Relaxed structures from a DFT study of AlMe2Cl adsorbed on hydroxylated bixbyite In2O3(111), with 3.4 bridging OH per nm²

They can include metastable forms and reference structures, such as a clean host or a free molecule. Learned potentials proposed many of the starting structures, and made any amorphous part.

A slab (AlC2ClH18In48O78), relaxed in r2SCAN+rVV10 with the first 49 atoms held:
148
Lattice="14.3236 0 0 -7.1618 12.4046 0 0 0 32" pbc="T T F"
H 4.276 0.312 5.001
H 11.913 3.546 5
H 5.291 8.563 5
H 0.086 6.326 5.257
H -1.729 9.163 5.256
H 1.632 9.319 5.257
O 4.125 0.157 5.938
O 12.12 3.493 5.937
O 5.232 8.755 5.94
O -0.043 6.332 6.211
O 1.694 9.202 6.211
O -1.659 9.272 6.21
O 3.449 5.996 6.622
O -3.696 6.417 6.621
O 0.241 12.394 6.621
O 8.838 3.029 6.812
O 5.363 3.233 6.812
O 7.277 6.14 6.812
O 10.528 0.131 6.859
O 2.008 3.218 6.858
O 8.942 9.053 6.859
In -1.904 5.331 7.169
In 3.492 8.091 7.17
In -1.595 11.385 7.169
In 3.666 1.933 7.328
In 7.031 1.986 7.265
In 10.812 2.209 7.328
In 9.084 5.096 7.264
In 5.364 5.319 7.264
In 7 8.26 7.328
In -0.003 8.269 7.389
In 1.7 5.216 7.525
In -3.497 8.32 7.525
In 1.79 11.269 7.525
In 0.347 2.245 7.673
In -5.394 10.978 7.673
In 5.04 11.583 7.672
O 1.87 0.644 7.817
O 12.826 1.298 7.816
O 6.782 10.46 7.818
O -0.257 4.351 8.133
O 3.517 10.007 8.134
O -3.268 10.448 8.133
O 5.279 0.783 8.196
O 11.002 4.181 8.196
O 5.197 7.437 8.195
O -1.653 7.294 8.305
O 1.667 7.327 8.305
O -0.021 10.185 8.306
O 7.318 2.239 9.328
O 5.453 4.936 9.321
O 8.724 5.203 9.327
O 10.554 1.846 9.529
O 3.479 2.344 9.519
O 7.447 8.221 9.513
O 1.933 4.884 9.697
O -3.903 8.265 9.688
O 1.958 11.648 9.688
O -5.559 11.138 9.846
O 5.262 11.648 9.842
O 0.287 2.04 9.855
In 2.057 0.877 10.165
In 5.418 1.279 10.207
In 12.538 1.345 10.157
In 10.495 4.042 10.205
In 5.564 7.071 10.201
In 6.885 10.185 10.162
In -0.005 4.16 10.328
In -3.576 10.327 10.312
In 3.574 10.339 10.312
In 7.156 4.127 10.365
In 8.89 6.985 10.442
In 8.759 1.192 10.468
In 3.82 4.215 10.459
In 1.798 6.931 10.461
In -2.059 7.379 10.454
In 0.264 10.48 10.46
O -0.299 6.254 10.804
O 1.895 9.036 10.767
O -1.605 9.514 10.786
O 5.195 9.039 10.943
O -3.263 12.381 10.938
O -1.937 3.393 10.967
O 6.878 0.041 11.137
O 3.783 6.409 11.12
O 10.838 5.912 11.159
O 5.599 3.036 11.375
O 8.883 3.321 11.373
O 7 6.031 11.36
O 12.641 0.923 12.295
O 1.647 0.991 12.295
O 7.178 10.486 12.304
O 8.985 7.52 12.431
O 9.132 0.847 12.474
O 3.316 4.058 12.452
O -3.878 10.197 12.477
O 3.609 10.667 12.486
O 0.21 4.013 12.558
O 1.546 6.987 12.737
O -1.893 7.575 12.788
O 0.359 10.182 12.81
In -0.31 6.101 13.017
In 2.116 9.09 12.958
In -1.777 9.66 12.972
In -1.671 3 13.091
In 5.358 9.415 13.109
In -3.667 12.34 13.099
In -7.156 12.4 13.198
In 3.511 6.049 13.327
In 10.589 6.402 13.298
In 0.162 12.398 13.333
In 8.954 2.951 13.443
In 7.261 6.299 13.435
In 10.833 0.17 13.47
In 1.894 2.941 13.48
In 5.227 3.158 13.452
In 8.736 9.322 13.454
O 3.795 8.145 13.774
O -1.785 11.595 13.772
O 7.052 2.116 13.886
O 8.954 5.065 13.862
O 5.478 5.229 13.858
O 3.678 1.825 14.024
O 10.903 2.286 14.032
O -2.068 5.025 13.961
O 6.909 8.308 14.039
O 0.041 1.912 14.354
O -5.493 11.416 14.389
O 5.463 11.471 14.399
O -4.092 8.187 14.637
O 2.339 4.727 14.709
O 1.929 11.899 14.69
H -0.127 1.979 15.303
H -5.418 11.537 15.342
H 1.809 5.094 15.423
H 5.53 11.352 15.352
Cl -0.207 6.751 15.622
H -4.168 8.014 15.58
H 1.864 11.976 15.646
Al -1.871 5.152 15.759
H 9.955 5.853 16.162
H 0.059 3.504 16.44
H -1.541 2.689 16.503
C -1.005 3.632 16.667
C 10.899 5.882 16.716
H -3.255 6.902 17.074
H 10.739 5.269 17.61
H -1.058 3.824 17.744

A slab (AlC2ClH18In48O78), relaxed in r2SCAN+rVV10 with the first 49 atoms held:
148
Lattice="14.3236 0 0 -7.1618 12.4046 0 0 0 32" pbc="T T F"
H 4.276 0.312 5.001
H 11.913 3.546 5
H 5.291 8.563 5
H 0.086 6.326 5.257
H -1.729 9.163 5.256
H 1.632 9.319 5.257
O 4.125 0.157 5.938
O 12.12 3.493 5.937
O 5.232 8.755 5.94
O -0.043 6.332 6.211
O 1.694 9.202 6.211
O -1.659 9.272 6.21
O 3.449 5.996 6.622
O -3.696 6.417 6.621
O 0.241 12.394 6.621
O 8.838 3.029 6.812
O 5.363 3.233 6.812
O 7.277 6.14 6.812
O 10.528 0.131 6.859
O 2.008 3.218 6.858
O 8.942 9.053 6.859
In -1.904 5.331 7.169
In 3.492 8.091 7.17
In -1.595 11.385 7.169
In 3.666 1.933 7.328
In 7.031 1.986 7.265
In 10.812 2.209 7.328
In 9.084 5.096 7.264
In 5.364 5.319 7.264
In 7 8.26 7.328
In -0.003 8.269 7.389
In 1.7 5.216 7.525
In -3.497 8.32 7.525
In 1.79 11.269 7.525
In 0.347 2.245 7.673
In -5.394 10.978 7.673
In 5.04 11.583 7.672
O 1.87 0.644 7.817
O 12.826 1.298 7.816
O 6.782 10.46 7.818
O -0.257 4.351 8.133
O 3.517 10.007 8.134
O -3.268 10.448 8.133
O 5.279 0.783 8.196
O 11.002 4.181 8.196
O 5.197 7.437 8.195
O -1.653 7.294 8.305
O 1.667 7.327 8.305
O -0.021 10.185 8.306
O 7.322 2.234 9.334
O 5.444 4.942 9.325
O 8.716 5.203 9.326
O 10.545 1.847 9.53
O 3.477 2.338 9.524
O 7.448 8.214 9.519
O 1.942 4.879 9.685
O -3.907 8.28 9.687
O 1.961 11.649 9.698
O -5.558 11.14 9.845
O 0.282 2.015 9.851
O 5.262 11.648 9.852
In 2.056 0.871 10.171
In 5.423 1.276 10.21
In 12.525 1.342 10.169
In 10.498 4.05 10.205
In 5.559 7.066 10.205
In 6.888 10.18 10.166
In 0.004 4.138 10.303
In -3.583 10.332 10.312
In 3.572 10.325 10.309
In 7.155 4.129 10.358
In 8.77 1.197 10.494
In 3.815 4.211 10.463
In 1.786 6.922 10.453
In 8.9 6.986 10.453
In -2.057 7.395 10.45
In 0.269 10.486 10.459
O -0.294 6.247 10.767
O 1.884 9.018 10.767
O -1.606 9.534 10.772
O -1.933 3.383 10.944
O 5.192 9.031 10.943
O -3.26 12.384 10.954
O 10.838 5.934 11.115
O 3.761 6.414 11.132
O 6.906 0.06 11.155
O 5.592 3.041 11.369
O 8.884 3.332 11.384
O 6.994 6.027 11.367
O 1.628 0.97 12.309
O 12.582 0.964 12.345
O 7.182 10.478 12.295
O 9.184 0.912 12.526
O 0.284 3.945 12.477
O 3.317 4.061 12.465
O 9.02 7.485 12.453
O -3.887 10.193 12.486
O 3.585 10.642 12.469
O 1.486 6.976 12.8
O -1.862 7.618 12.799
O 0.363 10.201 12.795
In -0.347 6.031 12.945
In 2.101 9.08 12.954
In -1.775 9.683 12.956
In -1.639 3.051 13.084
In 5.358 9.394 13.113
In -3.687 12.329 13.117
In 7.139 12.392 13.206
In 3.493 6.044 13.331
In 10.647 6.351 13.306
In 0.167 12.393 13.344
In 5.203 3.158 13.443
In 7.275 6.283 13.441
In 10.837 0.101 13.515
In 1.887 2.919 13.477
In 8.882 2.963 13.458
In 8.744 9.293 13.462
O -2.022 5.036 13.707
O 3.778 8.128 13.767
O -1.791 11.603 13.773
O 7.004 2.093 13.862
O 8.958 5.044 13.873
O 5.467 5.224 13.876
O 3.658 1.822 14.039
O 6.913 8.286 14.028
O 10.906 2.334 14.182
O 5.471 11.388 14.331
O -0.004 1.928 14.388
O -5.509 11.4 14.394
O 2.164 4.773 14.686
O -4.111 8.113 14.682
O 1.917 11.847 14.675
H -0.205 1.917 15.333
H 5.437 11.455 15.298
H -5.46 11.511 15.35
H 2.261 4.778 15.642
H -4.2 7.984 15.631
H 1.937 11.987 15.628
Al 10.901 2.605 15.987
H 8.284 2.153 16.178
H -1.078 3.801 16.186
H 8.648 3.869 16.345
H -2.394 4.898 16.497
C 9.029 2.864 16.553
C -2.069 3.865 16.649
Cl 11.549 0.569 16.71
H 9.022 2.751 17.644
H -1.927 3.718 17.725

A slab (AlC2ClH18In48O78), relaxed in r2SCAN+rVV10 with the first 49 atoms held:
148
Lattice="14.3236 0 0 -7.1618 12.4046 0 0 0 32" pbc="T T F"
H 4.276 0.312 5.001
H 11.913 3.546 5
H 5.291 8.563 5
H 0.086 6.326 5.257
H -1.729 9.163 5.256
H 1.632 9.319 5.257
O 4.125 0.157 5.938
O 12.12 3.493 5.937
O 5.232 8.755 5.94
O -0.043 6.332 6.211
O 1.694 9.202 6.211
O -1.659 9.272 6.21
O 3.449 5.996 6.622
O -3.696 6.417 6.621
O 0.241 12.394 6.621
O 8.838 3.029 6.812
O 5.363 3.233 6.812
O 7.277 6.14 6.812
O 10.528 0.131 6.859
O 2.008 3.218 6.858
O 8.942 9.053 6.859
In -1.904 5.331 7.169
In 3.492 8.091 7.17
In -1.595 11.385 7.169
In 3.666 1.933 7.328
In 7.031 1.986 7.265
In 10.812 2.209 7.328
In 9.084 5.096 7.264
In 5.364 5.319 7.264
In 7 8.26 7.328
In -0.003 8.269 7.389
In 1.7 5.216 7.525
In -3.497 8.32 7.525
In 1.79 11.269 7.525
In 0.347 2.245 7.673
In -5.394 10.978 7.673
In 5.04 11.583 7.672
O 1.87 0.644 7.817
O 12.826 1.298 7.816
O 6.782 10.46 7.818
O -0.257 4.351 8.133
O 3.517 10.007 8.134
O -3.268 10.448 8.133
O 5.279 0.783 8.196
O 11.002 4.181 8.196
O 5.197 7.437 8.195
O -1.653 7.294 8.305
O 1.667 7.327 8.305
O -0.021 10.185 8.306
O 7.317 2.244 9.325
O 5.456 4.947 9.326
O 8.724 5.225 9.333
O 10.556 1.842 9.525
O 3.482 2.344 9.519
O 7.447 8.21 9.53
O 1.94 4.881 9.687
O -3.911 8.28 9.698
O 1.961 11.648 9.686
O 0.289 2.022 9.844
O -5.561 11.138 9.853
O 5.271 11.642 9.85
In 2.06 0.876 10.166
In 5.421 1.282 10.206
In 12.537 1.345 10.171
In 10.502 4.059 10.21
In 5.563 7.067 10.204
In 6.894 10.177 10.17
In 0.001 4.136 10.313
In -3.57 10.337 10.308
In 3.572 10.34 10.304
In 7.166 4.132 10.358
In 8.764 1.199 10.464
In 3.82 4.216 10.454
In 1.782 6.926 10.45
In 8.898 6.998 10.493
In -2.058 7.395 10.459
In 0.269 10.491 10.454
O -0.297 6.247 10.772
O 1.895 9.027 10.767
O -1.595 9.528 10.767
O 5.195 9.04 10.944
O -3.26 12.386 10.943
O -1.937 3.39 10.954
O 6.884 0.051 11.132
O 3.762 6.42 11.115
O 10.814 5.952 11.155
O 5.603 3.045 11.368
O 8.89 3.322 11.369
O 6.992 6.029 11.384
O 12.665 0.925 12.31
O 1.654 0.981 12.296
O 7.193 10.415 12.345
O 9.144 0.842 12.466
O 0.274 3.943 12.486
O 3.327 4.069 12.453
O 8.938 7.499 12.525
O -3.851 10.189 12.469
O 3.599 10.679 12.477
O 1.491 6.984 12.799
O -1.858 7.619 12.795
O 0.373 10.204 12.8
In 2.107 9.089 12.946
In -0.34 6.026 12.955
In -1.757 9.685 12.954
In -1.676 3.047 13.118
In 5.334 9.46 13.085
In -3.657 12.348 13.113
In -7.143 12.392 13.206
In 7.338 0.004 13.331
In 3.496 6.046 13.306
In -3.659 6.354 13.343
In 8.984 2.927 13.443
In 5.241 3.159 13.442
In 10.848 0.175 13.478
In 1.899 2.927 13.462
In 7.313 6.211 13.457
In 8.813 9.335 13.514
O 3.807 8.137 13.708
O -1.995 5.053 13.773
O -1.771 11.613 13.767
O 7.062 2.123 13.877
O 9.006 5.02 13.861
O 5.473 5.236 13.873
O 3.687 1.844 14.028
O 10.912 2.257 14.039
O 6.846 8.278 14.181
O -5.44 11.45 14.332
O 0.04 1.934 14.395
O 5.49 11.437 14.389
O 2.187 4.789 14.682
O -4.061 8.142 14.675
O 1.942 11.893 14.687
H 5.6 11.269 15.334
H -5.481 11.386 15.298
H -0.081 1.921 15.351
H 2.342 4.776 15.631
H -4.192 8.089 15.628
H 1.888 11.976 15.643
Al 6.619 8.133 15.986
H 8.336 6.107 16.181
H 4.408 9.557 16.195
H 6.672 5.546 16.332
C 7.341 6.385 16.547
H 4.12 7.866 16.5
C 4.851 8.665 16.654
Cl 8.053 9.716 16.71
H 7.432 6.432 17.64
H 4.908 8.858 17.73

A slab (AlC2ClH18In48O78), relaxed in r2SCAN+rVV10 with the first 49 atoms held:
148
Lattice="14.3236 0 0 -7.1618 12.4046 0 0 0 32" pbc="T T F"
H 4.276 0.312 5.001
H 11.913 3.546 5
H 5.291 8.563 5
H 0.086 6.326 5.257
H -1.729 9.163 5.256
H 1.632 9.319 5.257
O 4.125 0.157 5.938
O 12.12 3.493 5.937
O 5.232 8.755 5.94
O -0.043 6.332 6.211
O 1.694 9.202 6.211
O -1.659 9.272 6.21
O 3.449 5.996 6.622
O -3.696 6.417 6.621
O 0.241 12.394 6.621
O 8.838 3.029 6.812
O 5.363 3.233 6.812
O 7.277 6.14 6.812
O 10.528 0.131 6.859
O 2.008 3.218 6.858
O 8.942 9.053 6.859
In -1.904 5.331 7.169
In 3.492 8.091 7.17
In -1.595 11.385 7.169
In 3.666 1.933 7.328
In 7.031 1.986 7.265
In 10.812 2.209 7.328
In 9.084 5.096 7.264
In 5.364 5.319 7.264
In 7 8.26 7.328
In -0.003 8.269 7.389
In 1.7 5.216 7.525
In -3.497 8.32 7.525
In 1.79 11.269 7.525
In 0.347 2.245 7.673
In -5.394 10.978 7.673
In 5.04 11.583 7.672
O 1.87 0.644 7.817
O 12.826 1.298 7.816
O 6.782 10.46 7.818
O -0.257 4.351 8.133
O 3.517 10.007 8.134
O -3.268 10.448 8.133
O 5.279 0.783 8.196
O 11.002 4.181 8.196
O 5.197 7.437 8.195
O -1.653 7.294 8.305
O 1.667 7.327 8.305
O -0.021 10.185 8.306
O 7.322 2.234 9.334
O 5.444 4.942 9.325
O 8.716 5.203 9.326
O 10.545 1.847 9.53
O 3.476 2.338 9.524
O 7.448 8.214 9.519
O 1.942 4.879 9.685
O -3.907 8.28 9.687
O 1.961 11.649 9.698
O -5.558 11.14 9.845
O 0.282 2.015 9.851
O 5.262 11.648 9.852
In 2.056 0.871 10.171
In 5.423 1.276 10.21
In 12.525 1.342 10.169
In 10.498 4.05 10.205
In 5.559 7.066 10.205
In 6.888 10.179 10.166
In 0.004 4.138 10.303
In -3.583 10.332 10.312
In 3.572 10.325 10.309
In 7.155 4.129 10.358
In 8.77 1.197 10.494
In 3.815 4.211 10.463
In 1.786 6.922 10.453
In 8.9 6.986 10.454
In -2.057 7.395 10.45
In 0.269 10.486 10.459
O -0.295 6.247 10.767
O 1.884 9.018 10.768
O -1.606 9.534 10.772
O -1.933 3.383 10.944
O 5.192 9.031 10.943
O -3.26 12.384 10.954
O 10.838 5.933 11.116
O 3.761 6.414 11.132
O 6.906 0.06 11.155
O 5.592 3.041 11.369
O 8.883 3.331 11.384
O 6.994 6.027 11.368
O 1.628 0.97 12.309
O 12.582 0.964 12.345
O 7.182 10.477 12.295
O 9.184 0.911 12.526
O 0.284 3.945 12.477
O 3.317 4.061 12.466
O 9.02 7.485 12.453
O -3.887 10.193 12.486
O 3.585 10.642 12.469
O 1.486 6.976 12.8
O -1.862 7.618 12.799
O 0.363 10.201 12.796
In -0.347 6.032 12.946
In 2.102 9.08 12.954
In -1.775 9.683 12.955
In -1.639 3.051 13.084
In 5.358 9.394 13.113
In -3.687 12.329 13.117
In 7.139 12.391 13.205
In 3.493 6.044 13.331
In 10.647 6.351 13.306
In 0.167 12.393 13.344
In 5.203 3.158 13.443
In 7.275 6.283 13.441
In 10.837 0.101 13.516
In 1.887 2.919 13.477
In 8.882 2.963 13.458
In 8.745 9.293 13.462
O -2.022 5.036 13.708
O 3.778 8.128 13.767
O -1.791 11.603 13.773
O 7.004 2.093 13.862
O 8.958 5.044 13.873
O 5.467 5.224 13.877
O 3.658 1.822 14.039
O 6.913 8.286 14.028
O 10.906 2.334 14.182
O 5.472 11.387 14.331
O -0.003 1.927 14.388
O -5.509 11.4 14.394
O 2.165 4.773 14.686
O -4.111 8.113 14.682
O 1.916 11.847 14.676
H -0.203 1.915 15.333
H 5.438 11.454 15.298
H -5.46 11.511 15.35
H 2.262 4.779 15.643
H -4.201 7.984 15.631
H 1.938 11.987 15.629
Al 10.902 2.605 15.986
H 8.281 2.17 16.174
H -1.071 3.793 16.182
H 8.659 3.883 16.344
H -2.381 4.891 16.514
C 9.032 2.874 16.55
Cl 11.541 0.565 16.71
C -2.059 3.855 16.652
H 9.022 2.76 17.642
H -1.909 3.695 17.725

A slab (AlC2ClH18In48O78), relaxed in r2SCAN+rVV10 with the first 49 atoms held:
148
Lattice="14.3236 0 0 -7.1618 12.4046 0 0 0 32" pbc="T T F"
H 4.276 0.312 5.001
H 11.913 3.546 5
H 5.291 8.563 5
H 0.086 6.326 5.257
H -1.729 9.163 5.256
H 1.632 9.319 5.257
O 4.125 0.157 5.938
O 12.12 3.493 5.937
O 5.232 8.755 5.94
O -0.043 6.332 6.211
O 1.694 9.202 6.211
O -1.659 9.272 6.21
O 3.449 5.996 6.622
O -3.696 6.417 6.621
O 0.241 12.394 6.621
O 8.838 3.029 6.812
O 5.363 3.233 6.812
O 7.277 6.14 6.812
O 10.528 0.131 6.859
O 2.008 3.218 6.858
O 8.942 9.053 6.859
In -1.904 5.331 7.169
In 3.492 8.091 7.17
In -1.595 11.385 7.169
In 3.666 1.933 7.328
In 7.031 1.986 7.265
In 10.812 2.209 7.328
In 9.084 5.096 7.264
In 5.364 5.319 7.264
In 7 8.26 7.328
In -0.003 8.269 7.389
In 1.7 5.216 7.525
In -3.497 8.32 7.525
In 1.79 11.269 7.525
In 0.347 2.245 7.673
In -5.394 10.978 7.673
In 5.04 11.583 7.672
O 1.87 0.644 7.817
O 12.826 1.298 7.816
O 6.782 10.46 7.818
O -0.257 4.351 8.133
O 3.517 10.007 8.134
O -3.268 10.448 8.133
O 5.279 0.783 8.196
O 11.002 4.181 8.196
O 5.197 7.437 8.195
O -1.653 7.294 8.305
O 1.667 7.327 8.305
O -0.021 10.185 8.306
O 7.307 2.233 9.364
O 5.442 4.924 9.358
O 8.721 5.174 9.356
O 7.44 8.212 9.547
O 10.537 1.838 9.569
O 3.508 2.359 9.556
O 1.94 4.891 9.7
O -3.905 8.271 9.7
O 1.955 11.652 9.729
O 0.309 2.042 9.847
O -5.557 11.146 9.86
O 5.252 11.648 9.859
In 2.059 0.879 10.142
In 12.562 1.364 10.109
In 5.399 1.316 10.198
In 10.497 4.043 10.206
In 5.562 7.07 10.211
In 6.885 10.189 10.171
In -0.013 4.166 10.291
In -3.577 10.324 10.297
In 3.573 10.323 10.305
In 7.156 4.12 10.395
In 1.775 6.94 10.446
In 0.249 10.463 10.4
In 8.761 1.187 10.531
In 3.797 4.236 10.483
In 8.9 6.98 10.472
In -2.066 7.381 10.452
O -0.291 6.272 10.786
O 1.854 9.05 10.816
O -1.595 9.536 10.83
O -1.933 3.398 10.941
O -3.257 12.383 10.943
O 5.179 9.037 10.98
O 6.873 0.036 11.105
O 10.824 5.919 11.155
O 3.75 6.421 11.157
O 8.894 3.244 11.433
O 7 6.021 11.387
O 5.674 2.985 11.522
O 12.741 0.98 12.247
O 1.686 1.032 12.317
O 7.182 10.5 12.328
O 0.267 3.995 12.467
O 3.339 4.032 12.511
O 9.013 7.475 12.495
O -3.908 10.175 12.476
O 3.581 10.702 12.514
O 9.021 0.783 12.743
O 1.49 6.999 12.821
O -1.878 7.603 12.813
In -0.35 6.058 12.971
In 2.084 9.089 12.975
In -1.822 9.65 13.008
O 0.341 10.216 13.042
In -1.645 3.101 13.094
In 5.367 9.421 13.134
In -3.759 12.29 13.05
In 0.041 0.013 13.216
In -0.019 12.349 13.193
In 11.012 0.241 13.257
In 3.469 6.123 13.347
In -3.663 6.356 13.348
In 1.815 2.975 13.483
In 9.081 3.009 13.493
In 5.15 3.356 13.52
In 7.293 6.342 13.451
In 8.743 9.3 13.488
O -2.006 5.061 13.803
O 3.77 8.2 13.816
O -1.884 11.638 13.772
O 8.948 5.055 13.948
O 5.445 5.392 13.885
O 10.962 2.235 14.013
O 7.049 2.159 14.085
O 6.92 8.337 14.087
O 3.623 1.761 14.182
O 0.02 1.965 14.381
O -5.481 11.439 14.42
O 5.464 11.526 14.392
O 2.183 4.799 14.678
O -4.06 8.185 14.693
H 6.859 2.193 15.039
H 0.036 1.993 15.348
H 5.502 11.487 15.355
H -5.405 11.593 15.37
H 2.189 4.748 15.64
H -4.117 8.092 15.649
O 5.112 3.079 15.834
Al 3.934 1.744 15.94
H 6.384 4.542 16.543
H -1.576 12.254 16.477
H -3.209 11.656 16.606
H 4.665 4.924 16.676
C 4.582 0.125 16.81
C 5.4 4.12 16.76
Cl 2.083 2.403 16.926
H 5.394 3.73 17.781
H 4.606 0.25 17.897

A slab (AlC2ClH18In48O78), relaxed in r2SCAN+rVV10 with the first 49 atoms held:
148
Lattice="14.3236 0 0 -7.1618 12.4046 0 0 0 32" pbc="T T F"
H 4.276 0.312 5.001
H 11.913 3.546 5
H 5.291 8.563 5
H 0.086 6.326 5.257
H -1.729 9.163 5.256
H 1.632 9.319 5.257
O 4.125 0.157 5.938
O 12.12 3.493 5.937
O 5.232 8.755 5.94
O -0.043 6.332 6.211
O 1.694 9.202 6.211
O -1.659 9.272 6.21
O 3.449 5.996 6.622
O -3.696 6.417 6.621
O 0.241 12.394 6.621
O 8.838 3.029 6.812
O 5.363 3.233 6.812
O 7.277 6.14 6.812
O 10.528 0.131 6.859
O 2.008 3.218 6.858
O 8.942 9.053 6.859
In -1.904 5.331 7.169
In 3.492 8.091 7.17
In -1.595 11.385 7.169
In 3.666 1.933 7.328
In 7.031 1.986 7.265
In 10.812 2.209 7.328
In 9.084 5.096 7.264
In 5.364 5.319 7.264
In 7 8.26 7.328
In -0.003 8.269 7.389
In 1.7 5.216 7.525
In -3.497 8.32 7.525
In 1.79 11.269 7.525
In 0.347 2.245 7.673
In -5.394 10.978 7.673
In 5.04 11.583 7.672
O 1.87 0.644 7.817
O 12.826 1.298 7.816
O 6.782 10.46 7.818
O -0.257 4.351 8.133
O 3.517 10.007 8.134
O -3.268 10.448 8.133
O 5.279 0.783 8.196
O 11.002 4.181 8.196
O 5.197 7.437 8.195
O -1.653 7.294 8.305
O 1.667 7.327 8.305
O -0.021 10.185 8.306
O 7.288 2.265 9.363
O 5.417 4.956 9.367
O 8.711 5.205 9.355
O 10.538 1.869 9.561
O 3.482 2.358 9.589
O 7.446 8.187 9.558
O 1.955 4.884 9.74
O -3.906 8.261 9.7
O 1.95 11.643 9.691
O -5.555 11.113 9.841
O 0.293 2.031 9.86
O 5.261 11.652 9.855
In 2.054 0.838 10.112
In 6.881 10.182 10.145
In 5.395 1.288 10.213
In 12.539 1.347 10.169
In 10.503 4.05 10.212
In 5.569 7.072 10.201
In -0.006 4.146 10.303
In -3.574 10.315 10.292
In 3.572 10.337 10.297
In 8.745 1.185 10.447
In 7.134 4.144 10.384
In 1.784 6.95 10.423
In -2.034 7.391 10.425
In 0.257 10.492 10.439
In 8.916 6.98 10.473
In 3.805 4.226 10.574
O -0.262 6.264 10.812
O 1.889 9.021 10.812
O -1.6 9.512 10.78
O 5.184 9.031 10.943
O -3.264 12.354 10.945
O -1.926 3.399 10.979
O 6.863 0.06 11.144
O 10.871 5.936 11.157
O 3.757 6.424 11.177
O 5.536 3.068 11.444
O 8.871 3.412 11.45
O 6.94 6.008 11.46
O 1.621 0.888 12.246
O 12.642 0.952 12.338
O 7.198 10.473 12.294
O 9.133 0.827 12.455
O 0.301 3.954 12.536
O 9.028 7.386 12.53
O -3.883 10.13 12.481
O 3.615 10.7 12.462
O 3.335 4.19 12.768
O 0.355 10.23 12.797
O -1.816 7.629 12.851
In -1.751 9.688 12.948
In -0.34 6.041 12.97
O 1.479 7.023 12.982
In 2.109 9.172 12.984
In -1.704 3.046 13.127
In 5.376 9.468 13.082
In -3.687 12.253 13.085
In 7.138 12.368 13.216
In 1.871 2.746 13.27
In 3.463 6.237 13.306
In -3.554 6.414 13.314
In 0.153 12.367 13.332
In 8.963 2.799 13.425
In 10.85 0.163 13.477
In 5.242 3.045 13.516
In 7.313 6.37 13.473
In 8.753 9.289 13.471
O -2.001 5.045 13.814
O 3.809 8.255 13.805
O -1.804 11.591 13.804
O 3.626 1.764 13.978
O 7.06 2.058 13.952
O 6.911 8.337 14.026
O 10.883 2.256 14.09
O 5.696 5.115 14.15
O 8.983 4.998 14.152
O 0.082 1.911 14.4
O -5.49 11.386 14.403
O 5.469 11.44 14.419
O -4.196 8.026 14.732
O 1.943 11.852 14.681
H 0.03 1.907 15.363
H 5.549 11.272 15.366
H -5.401 11.511 15.355
O 3.456 5.877 15.5
C 9.128 4.889 15.597
H -3.852 8.197 15.614
H 1.886 11.959 15.635
H 10.056 4.355 15.817
Al 5.097 5.199 15.84
H 3.298 6.759 15.855
H 8.28 4.342 16.018
H 9.155 5.884 16.044
H 4.276 2.73 16.219
H 5.971 2.902 16.651
C 5.008 3.42 16.652
Cl 6.245 6.637 16.953
H 4.723 3.554 17.703
